Relaxed structures: P4/mmm NbIr(100) on P-3m1 HfTe2(0001)

5 cells of NbIr(100) on 4 of HfTe2(0001), with [001] along [11-20]; the film is strained by +2.8% and −3.7% in the plane and +0.1% along its normal. The learned potential PET-MAD placed the film on the substrate, for up to three pairs of terminations. DFT then relaxed up to 6 Å on each side of the interface, with the rest of the substrate held and the rest of the film rigid, and the same atoms of each slab alone.

The interface (8 Hf, 25 Ir, 25 Nb and 16 Te atoms), relaxed in r2SCAN+rVV10:
74
Lattice="3.9641 0 0 0 13.7319 0 0 0 38.4" pbc="T T F"
Te 1.979 1.141 6.565
Te 3.961 4.574 6.565
Te 1.979 8.008 6.565
Te 3.961 11.44 6.565
Hf 1.978 3.424 8.319
Hf 3.96 6.857 8.319
Hf 1.978 10.29 8.319
Hf 3.96 13.723 8.319
Te 3.96 2.288 10.066
Te 1.978 5.721 10.066
Te 3.96 9.154 10.066
Te 1.978 12.587 10.066
Te 0.011 11.442 13.209
Te 1.995 1.001 13.285
Te 0.012 4.629 13.342
Te 1.993 8.09 13.42
Hf 1.994 3.274 14.886
Hf 1.994 10.57 15.025
Hf 0.011 6.934 15.109
Hf 0.013 13.615 15.063
Te 0.013 2.242 16.712
Te 1.994 5.578 16.794
Te 0.012 9.327 16.764
Te 1.996 12.615 17.086
Nb 0.016 0.18 19.003
Nb 0.011 5.692 18.997
Nb 0.005 11.195 19.201
Nb 0.009 3.033 19.412
Nb 0.014 8.284 19.381
Ir 1.993 1.54 20.511
Ir 1.991 12.546 20.502
Ir 1.992 4.319 20.577
Ir 1.994 7.02 20.564
Ir 1.993 9.791 20.567
Nb 0.009 0.163 21.923
Nb 0.01 5.652 21.975
Nb 0.011 11.164 21.979
Nb 0.011 2.902 22.097
Nb 0.01 8.408 22.084
Ir 1.992 1.524 23.43
Ir 1.993 4.294 23.443
Ir 1.992 7.025 23.434
Ir 1.993 9.787 23.448
Ir 1.992 12.528 23.394
Nb 0.011 0.169 24.828
Nb 0.011 2.915 24.828
Nb 0.011 5.662 24.828
Nb 0.011 8.408 24.828
Nb 0.011 11.155 24.828
Ir 1.992 1.542 26.256
Ir 1.992 4.289 26.256
Ir 1.992 7.035 26.256
Ir 1.992 9.781 26.256
Ir 1.992 12.528 26.256
Nb 0.009 0.168 27.689
Nb 0.009 2.914 27.689
Nb 0.009 5.66 27.689
Nb 0.009 8.407 27.689
Nb 0.009 11.153 27.689
Ir 1.991 1.542 29.117
Ir 1.991 4.288 29.117
Ir 1.991 7.035 29.117
Ir 1.991 9.781 29.117
Ir 1.991 12.527 29.117
Nb 0.005 0.17 30.642
Nb 0.005 2.917 30.642
Nb 0.005 5.663 30.642
Nb 0.005 8.409 30.642
Nb 0.005 11.156 30.642
Ir 1.984 1.543 31.817
Ir 1.984 4.289 31.817
Ir 1.984 7.036 31.817
Ir 1.984 9.782 31.817
Ir 1.984 12.528 31.817

The strained slab of P4/mmm NbIr(100) alone (25 Ir and 25 Nb atoms), relaxed in r2SCAN+rVV10:
50
Lattice="3.9641 0 0 0 13.7319 0 0 0 25.6" pbc="T T F"
Nb 0.012 0.174 6.582
Nb 0.012 2.92 6.582
Nb 0.012 5.667 6.582
Nb 0.012 8.413 6.582
Nb 0.012 11.159 6.582
Ir 1.994 1.544 7.812
Ir 1.994 4.29 7.812
Ir 1.994 7.037 7.812
Ir 1.994 9.783 7.812
Ir 1.994 12.53 7.812
Nb 0.012 0.17 9.279
Nb 0.012 2.916 9.279
Nb 0.012 5.662 9.279
Nb 0.012 8.409 9.279
Nb 0.012 11.155 9.279
Ir 1.994 1.542 10.701
Ir 1.994 4.289 10.701
Ir 1.994 7.035 10.701
Ir 1.994 9.782 10.701
Ir 1.994 12.528 10.701
Nb 0.012 0.169 12.096
Nb 0.012 2.916 12.096
Nb 0.012 5.662 12.096
Nb 0.012 8.408 12.096
Nb 0.012 11.155 12.096
Ir 1.994 1.542 13.524
Ir 1.994 4.289 13.524
Ir 1.994 7.035 13.524
Ir 1.994 9.781 13.524
Ir 1.994 12.528 13.524
Nb 0.011 0.168 14.957
Nb 0.011 2.914 14.957
Nb 0.011 5.66 14.957
Nb 0.011 8.407 14.957
Nb 0.011 11.153 14.957
Ir 1.993 1.542 16.385
Ir 1.993 4.289 16.385
Ir 1.993 7.035 16.385
Ir 1.993 9.781 16.385
Ir 1.993 12.528 16.385
Nb 0.006 0.171 17.91
Nb 0.006 2.917 17.91
Nb 0.006 5.663 17.91
Nb 0.006 8.41 17.91
Nb 0.006 11.156 17.91
Ir 1.986 1.543 19.085
Ir 1.986 4.29 19.085
Ir 1.986 7.036 19.085
Ir 1.986 9.782 19.085
Ir 1.986 12.529 19.085

The interface (8 Hf, 25 Ir, 25 Nb and 16 Te atoms), relaxed in r2SCAN+rVV10:
74
Lattice="3.9641 0 0 0 13.7319 0 0 0 38.4" pbc="T T F"
Te 1.979 1.141 6.655
Te 3.961 4.574 6.655
Te 1.979 8.008 6.655
Te 3.961 11.44 6.655
Hf 1.978 3.424 8.41
Hf 3.96 6.857 8.41
Hf 1.978 10.29 8.41
Hf 3.96 13.723 8.41
Te 3.96 2.288 10.157
Te 1.978 5.721 10.157
Te 3.96 9.154 10.157
Te 1.978 12.587 10.157
Te 3.955 4.559 13.242
Te 1.972 7.997 13.212
Te 3.951 11.818 13.705
Te 1.968 1.081 14.321
Hf 1.97 10.243 14.892
Hf 3.953 6.884 14.975
Hf 1.973 3.804 15.089
Hf 3.948 0.153 16.289
Te 3.951 9.118 16.64
Te 1.97 6.002 16.949
Te 3.955 2.9 16.96
Te 1.966 12.016 17.237
Ir 3.945 1.187 19.022
Ir 3.947 12.144 19.044
Ir 3.94 6.591 19.069
Ir 3.946 9.352 19.203
Ir 3.945 3.88 19.327
Nb 1.963 13.536 20.331
Nb 1.963 2.507 20.411
Nb 1.962 5.287 20.425
Nb 1.962 8.031 20.357
Nb 1.964 10.787 20.373
Ir 3.946 12.15 21.849
Ir 3.945 1.148 21.877
Ir 3.945 6.667 21.88
Ir 3.944 9.405 21.922
Ir 3.944 3.918 21.989
Nb 1.962 2.543 23.334
Nb 1.962 5.293 23.345
Nb 1.963 8.044 23.322
Nb 1.962 10.784 23.324
Nb 1.963 13.517 23.304
Ir 3.945 1.167 24.754
Ir 3.945 3.913 24.754
Ir 3.945 6.66 24.754
Ir 3.945 9.406 24.754
Ir 3.945 12.153 24.754
Nb 1.963 2.54 26.182
Nb 1.963 5.287 26.182
Nb 1.963 8.033 26.182
Nb 1.963 10.779 26.182
Nb 1.963 13.526 26.182
Ir 3.943 1.165 27.605
Ir 3.943 3.912 27.605
Ir 3.943 6.658 27.605
Ir 3.943 9.405 27.605
Ir 3.943 12.151 27.605
Nb 1.961 2.539 29.015
Nb 1.961 5.285 29.015
Nb 1.961 8.031 29.015
Nb 1.961 10.778 29.015
Nb 1.961 13.524 29.015
Ir 3.941 1.164 30.553
Ir 3.941 3.91 30.553
Ir 3.941 6.657 30.553
Ir 3.941 9.403 30.553
Ir 3.941 12.15 30.553
Nb 1.962 2.542 31.761
Nb 1.962 5.288 31.761
Nb 1.962 8.034 31.761
Nb 1.962 10.781 31.761
Nb 1.962 13.527 31.761

The strained slab of P4/mmm NbIr(100) alone (25 Ir and 25 Nb atoms), relaxed in r2SCAN+rVV10:
50
Lattice="3.9641 0 0 0 13.7319 0 0 0 25.6" pbc="T T F"
Ir 3.946 1.19 6.548
Ir 3.945 3.934 6.548
Ir 3.946 6.682 6.547
Ir 3.946 9.429 6.548
Ir 3.946 12.174 6.547
Nb 1.963 2.564 7.694
Nb 1.964 5.311 7.689
Nb 1.964 8.057 7.691
Nb 1.964 10.803 7.693
Nb 1.964 13.549 7.687
Ir 3.946 1.19 9.244
Ir 3.946 3.936 9.244
Ir 3.946 6.683 9.244
Ir 3.946 9.429 9.245
Ir 3.946 12.175 9.244
Nb 1.964 2.562 10.649
Nb 1.964 5.308 10.648
Nb 1.964 8.055 10.649
Nb 1.964 10.801 10.649
Nb 1.964 13.547 10.647
Ir 3.946 1.188 12.076
Ir 3.946 3.934 12.076
Ir 3.946 6.681 12.076
Ir 3.946 9.427 12.076
Ir 3.946 12.174 12.076
Nb 1.964 2.561 13.504
Nb 1.964 5.308 13.504
Nb 1.964 8.054 13.504
Nb 1.964 10.8 13.504
Nb 1.964 13.547 13.504
Ir 3.944 1.186 14.927
Ir 3.944 3.933 14.927
Ir 3.944 6.679 14.927
Ir 3.944 9.425 14.927
Ir 3.944 12.172 14.927
Nb 1.962 2.56 16.338
Nb 1.962 5.306 16.338
Nb 1.962 8.052 16.338
Nb 1.962 10.799 16.338
Nb 1.962 13.545 16.338
Ir 3.943 1.185 17.875
Ir 3.943 3.931 17.875
Ir 3.943 6.678 17.875
Ir 3.943 9.424 17.875
Ir 3.943 12.171 17.875
Nb 1.964 2.563 19.083
Nb 1.964 5.309 19.083
Nb 1.964 8.056 19.083
Nb 1.964 10.802 19.083
Nb 1.964 13.548 19.083
